Relaxed point defects in GaAl5O9 (C2/m)

Each is one defect in a periodic cell, named by the atoms that it adds and removes. Nearby atoms may have rearranged, and its site needn't be the most stable one. Unless it was free, the lattice is the bulk crystal's, which may come from another functional.

One interstitial Cl atom (Al40ClGa8O72, charge -1), loosely relaxed in r2SCAN:
121
Lattice="-1.3646 8.7736 5.4879 -1.3646 -8.7736 5.4879 10.5093 0 5.4536" pbc="T T T"
Al 1.482 -1.413 1.791
O 1.301 2.986 2.969
O 1.245 -2.884 3.138
O 1.398 0.06 3.113
Al -0.254 2.921 3.728
O 4.945 0.01 4.04
O -0.99 -4.329 4.054
O -0.955 -1.422 4.1
Al 3.04 0.014 4.066
Al -0.075 -5.792 4.341
Al 5.881 -1.442 4.339
Al 5.859 1.487 4.327
Al -0.053 -2.872 4.382
Al -0.058 5.834 4.397
Ga 0.191 0.039 4.601
O 3.104 1.714 4.735
O 2.808 -4.403 4.779
O 3.026 -1.68 4.777
O 8.728 0.043 4.846
O 2.86 4.449 4.767
O 1.908 0.046 5.735
Cl 0.646 2.899 5.831
O 0.382 -5.776 6.01
O 6.324 -1.423 6.044
O 6.308 1.486 6.04
O 0.337 -2.877 6.096
O 0.33 5.864 6.105
O -0.363 -0.011 6.354
Ga 3.251 -4.295 6.543
Al 3.017 -1.314 6.508
Al 3.022 1.363 6.484
Ga 3.228 4.371 6.549
Ga 9.157 0.051 6.631
O 4.228 -5.834 6.821
O 4.14 -2.751 6.902
O 10.142 -1.467 6.901
O 4.15 0.027 6.898
O 10.14 1.597 6.921
O 4.106 2.816 6.908
O 4.202 5.904 6.855
Al 0.182 -7.238 7.198
Al 0.076 -4.358 7.165
Al 5.973 -2.837 7.207
Al 5.952 0.02 7.181
Al 5.94 2.894 7.203
Al -0.055 -1.524 7.347
Al -0.023 4.555 7.359
Al -0.086 1.38 7.493
O 1.946 -7.124 7.722
O 1.882 -4.295 7.819
O 7.864 -2.852 7.838
O 7.876 2.905 7.833
O 1.849 4.385 7.847
O 1.914 7.216 7.772
O 1.811 -1.45 7.901
O 7.781 0.025 7.87
O 1.807 1.473 7.916
O 5.896 -4.297 8.513
O 5.868 4.348 8.519
O 5.831 -7.291 8.562
O -0.135 -2.941 8.635
O 5.86 -1.429 8.588
O 5.841 1.484 8.583
O -0.142 2.974 8.579
O 5.833 7.343 8.575
O -0.129 -0.007 8.731
Al 1.867 -5.744 9.078
Al 1.844 5.806 9.118
Al 7.641 -7.286 9.168
Al 7.68 -4.328 9.165
Al 1.753 -2.851 9.209
Al 7.71 -1.426 9.214
Al 7.649 1.45 9.212
Al 1.745 2.895 9.215
Al 7.622 4.418 9.197
Al 7.639 7.335 9.201
Al 1.74 0.007 9.269
O 3.691 -5.793 9.403
O 3.663 5.856 9.441
O 3.581 -2.812 9.536
O 9.486 1.429 9.503
O 3.563 2.867 9.533
O 9.459 4.428 9.475
O 3.591 0.02 9.559
Ga 4.597 -4.301 9.833
Al 4.566 -1.409 9.828
Al 4.545 1.46 9.827
Ga 4.573 4.357 9.844
Ga -1.514 0.007 9.947
O 7.322 -5.801 10.293
O 7.372 -2.909 10.35
O 7.358 0.013 10.344
O 7.351 2.95 10.333
O 1.428 -1.436 10.391
O 1.424 1.473 10.376
O 7.313 5.863 10.355
O 4.971 -1.44 11.546
O 4.974 1.491 11.537
O 4.973 -4.385 11.611
O 4.987 4.439 11.607
O -0.976 0.04 11.659
Al 7.707 -5.842 11.977
Al 7.696 3.018 12.049
Al 7.675 -2.983 12.079
Al 1.858 -1.432 12.088
Ga 7.975 0.008 12.071
Al 1.89 1.502 12.062
Al 7.763 5.915 12.055
O 8.701 4.443 12.33
O 8.677 -4.423 12.355
O 2.81 0.028 12.355
O 8.662 1.683 12.521
O 8.624 -1.651 12.564
Al 4.626 -2.89 12.696
Al 4.664 0.027 12.678
Al 4.643 2.954 12.696
O 6.408 -2.934 13.342
O 6.444 2.985 13.321
O 6.479 0.027 13.361
O 8.074 -1.528 15.098
O 8.086 1.555 15.064

One interstitial Cl atom (Al40ClGa8O72, charge +1), loosely relaxed in r2SCAN:
121
Lattice="-1.3646 8.7736 5.4879 -1.3646 -8.7736 5.4879 10.5093 0 5.4536" pbc="T T T"
O 1.278 -2.925 3.116
O 1.322 -0.013 3.068
O 1.282 2.907 3.105
Al 3.064 -2.881 3.741
Al 3.128 0.004 3.747
Al 3.103 2.9 3.726
O -0.962 1.489 4.044
O -0.884 4.405 4.041
O -0.96 -4.407 4.087
O -1.004 -1.537 4.053
O 4.971 0.004 4.09
Al 0 -5.846 4.403
Al -0.015 -2.951 4.367
Al 5.94 -1.43 4.354
Ga 0.005 -0.033 4.37
Al 5.898 1.452 4.397
Al 0.009 2.923 4.371
Al 0.034 5.865 4.367
O 2.82 -4.386 4.824
O 8.72 -0.015 4.822
O 2.76 4.382 4.811
O 2.778 -1.438 4.892
O 2.797 1.459 4.898
O 0.426 -5.846 6.101
O 0.414 -2.945 6.074
O 6.33 -1.458 6.07
O 0.443 -0.021 6.131
O 6.337 1.455 6.1
O 0.381 2.922 6.093
O 0.417 5.842 6.085
Ga 3.209 -4.388 6.602
Al 3.198 -1.433 6.598
Ga 9.174 -0.012 6.579
Al 3.22 1.462 6.606
Ga 3.197 4.376 6.56
O 4.124 -5.943 6.947
O 4.168 -2.851 6.926
O 10.15 -1.524 6.878
O 4.167 0.01 6.899
O 10.144 1.509 6.874
O 4.212 2.882 6.913
O 4.2 5.878 6.891
O -1.698 1.447 6.969
Al 0.094 -7.304 7.247
Al 0.078 -4.389 7.232
Al 0.106 -1.488 7.23
Al 6.001 -0.001 7.21
Al 0.128 1.444 7.232
Al 6.048 2.926 7.207
Al 0.096 4.393 7.229
Al 0.1 7.302 7.23
Al 5.898 -5.957 7.337
Al 5.978 -2.857 7.259
O 7.835 -2.963 7.772
O 7.885 2.935 7.845
O 1.913 -7.324 7.879
O 1.882 -4.39 7.901
O 1.932 -1.468 7.864
O 7.818 -0.016 7.866
O 1.925 1.468 7.854
O 1.894 4.379 7.897
O 1.91 7.296 7.858
O 5.887 -4.416 8.529
O 5.901 4.43 8.461
O 5.825 -7.331 8.637
O -0.07 -2.91 8.579
O 5.852 -1.469 8.592
O -0.018 -0.01 8.556
O 5.882 1.511 8.645
O -0.092 2.913 8.61
O 5.859 7.287 8.58
Al 7.739 1.409 9.15
Al 7.843 4.473 9.077
Al 7.682 -7.311 9.245
Al 7.706 -4.423 9.217
Al 1.75 -2.912 9.206
Al 7.688 -1.492 9.198
Al 1.775 -0.019 9.234
Al 1.71 2.884 9.228
Al 7.72 7.323 9.184
O -2.325 -1.496 9.535
O 3.535 2.827 9.53
Ga 4.371 4.413 9.546
O 3.526 5.98 9.512
O 3.559 -5.905 9.574
O 3.573 -2.876 9.553
O 3.618 -0.005 9.554
O -2.36 1.519 9.59
Ga 4.551 -4.392 9.832
Al 4.55 -1.456 9.846
Ga -1.345 0.016 9.852
Al 4.555 1.44 9.879
O 7.377 -2.949 10.316
O 7.376 -0.007 10.299
O 7.493 5.868 10.297
O 7.348 -5.852 10.378
O 1.435 -1.473 10.373
O 1.42 1.431 10.374
O 7.715 2.876 10.369
Cl 6.159 3.671 10.965
O 4.976 -1.458 11.55
O 5.022 -4.391 11.578
O -0.937 0.004 11.626
O 4.879 1.407 11.617
O 4.617 4.424 11.571
Al 7.821 -2.941 12.018
Al 7.812 5.835 12.038
Al 7.806 -5.845 12.064
Al 1.829 -1.482 12.089
Ga 7.78 -0.029 12.076
Al 1.806 1.408 12.09
O 8.747 -4.393 12.335
O 8.793 -1.528 12.334
Al 7.911 2.902 12.262
O 2.765 -0.035 12.395
O 8.769 4.402 12.394
Al 4.678 -2.911 12.661
Al 4.606 -0.043 12.723
O 6.532 -2.903 13.272
O 6.443 -0.002 13.371
O 6.507 2.86 13.42

One interstitial Cl atom (Al40ClGa8O72, atomic moments summing to 0.9 μB), loosely relaxed in r2SCAN:
121
Lattice="-1.3646 8.7736 5.4879 -1.3646 -8.7736 5.4879 10.5093 0 5.4536" pbc="T T T"
Al 1.444 -1.4 1.78
O 1.308 2.954 2.98
O 1.355 0.056 3.084
O 1.255 -2.857 3.151
Al 3.203 0.027 3.692
Al -0.231 2.933 3.788
O 5.039 0.023 3.992
O -0.983 -4.332 4.066
O -0.974 -1.431 4.108
Al 5.921 -1.442 4.347
Al 5.918 1.494 4.339
Al -0.071 -5.794 4.356
Al -0.056 -2.875 4.394
Al -0.055 5.842 4.41
Ga 0.133 0.038 4.516
O 3.07 1.57 4.725
O 2.791 -4.368 4.803
O 3.021 -1.516 4.751
O 8.705 0.04 4.832
O 2.842 4.424 4.788
O 1.811 0.065 5.845
Cl 0.673 2.901 5.846
O 0.407 -5.802 6.026
O 0.357 -2.889 6.101
O 6.329 -1.421 6.056
O 6.317 1.483 6.055
O 0.347 5.888 6.12
O -0.173 -0.016 6.348
Al 3.053 -1.32 6.515
Al 3.049 1.372 6.506
Ga 3.24 -4.305 6.57
Ga 9.133 0.046 6.615
Ga 3.219 4.379 6.573
O 4.209 -5.844 6.852
O 4.134 -2.75 6.877
O 10.12 -1.474 6.894
O 4.151 0.028 6.901
O 10.124 1.586 6.891
O 4.102 2.816 6.887
O 4.191 5.909 6.872
Al 0.137 -7.257 7.192
Al 0.082 -4.373 7.171
Al 5.97 -2.844 7.209
Al 5.956 0.021 7.19
Al 5.942 2.901 7.204
Al -0.032 -1.535 7.352
Al -0.015 4.571 7.375
Al -0.074 1.38 7.507
O 1.949 -7.258 7.769
O 1.878 -4.341 7.847
O 7.855 -2.863 7.842
O 7.86 2.917 7.833
O 1.926 7.331 7.794
O 1.83 -1.466 7.899
O 7.778 0.024 7.877
O 1.82 1.487 7.932
O 1.845 4.427 7.873
O 5.883 -4.312 8.518
O 5.858 4.36 8.521
O 5.845 -7.27 8.555
O -0.135 -2.94 8.636
O 5.847 -1.437 8.585
O 5.827 1.491 8.58
O -0.143 2.975 8.586
O 5.843 7.326 8.568
O -0.121 -0.009 8.728
Al 1.841 -5.789 9.135
Al 7.642 -7.275 9.174
Al 7.679 -4.332 9.169
Al 1.749 -2.87 9.214
Al 7.694 -1.435 9.21
Al 7.638 1.463 9.202
Al 1.74 2.917 9.23
Al 7.625 4.416 9.193
Al 1.823 5.854 9.172
Al 7.635 7.324 9.206
Al 1.747 0.009 9.273
O 3.654 -5.828 9.452
O 3.57 -2.823 9.535
O 9.477 1.441 9.496
O 3.553 2.882 9.538
O 9.468 4.435 9.485
O 3.635 5.887 9.476
O 3.588 0.021 9.562
Ga 4.578 -4.318 9.834
Al 4.556 -1.415 9.829
Al 4.536 1.468 9.828
Ga 4.563 4.377 9.846
Ga -1.513 0.008 9.931
O 7.325 -5.8 10.299
O 7.34 0.016 10.326
O 7.354 2.951 10.335
O 7.367 -2.91 10.351
O 1.421 -1.444 10.385
O 1.413 1.483 10.382
O 7.313 5.859 10.355
O 4.969 -1.439 11.544
O 4.968 1.491 11.537
O 4.954 -4.383 11.612
O -0.989 0.036 11.644
O 4.968 4.438 11.61
Al 7.706 -5.83 11.99
Al 7.727 2.999 12.048
Al 7.705 -2.967 12.076
Al 1.866 -1.429 12.072
Ga 7.832 0.01 12.077
Al 1.89 1.492 12.059
Al 7.753 5.896 12.058
O 2.813 0.026 12.339
O 8.716 4.435 12.34
O 8.696 -4.414 12.354
O 8.65 -1.584 12.493
O 8.683 1.612 12.463
Al 4.634 -2.89 12.694
Al 4.649 0.027 12.676
Al 4.649 2.952 12.693
O 6.43 -2.93 13.331
O 6.464 2.983 13.313
O 6.448 0.027 13.369
O 8.093 1.557 15.038
O 8.078 -1.527 15.071
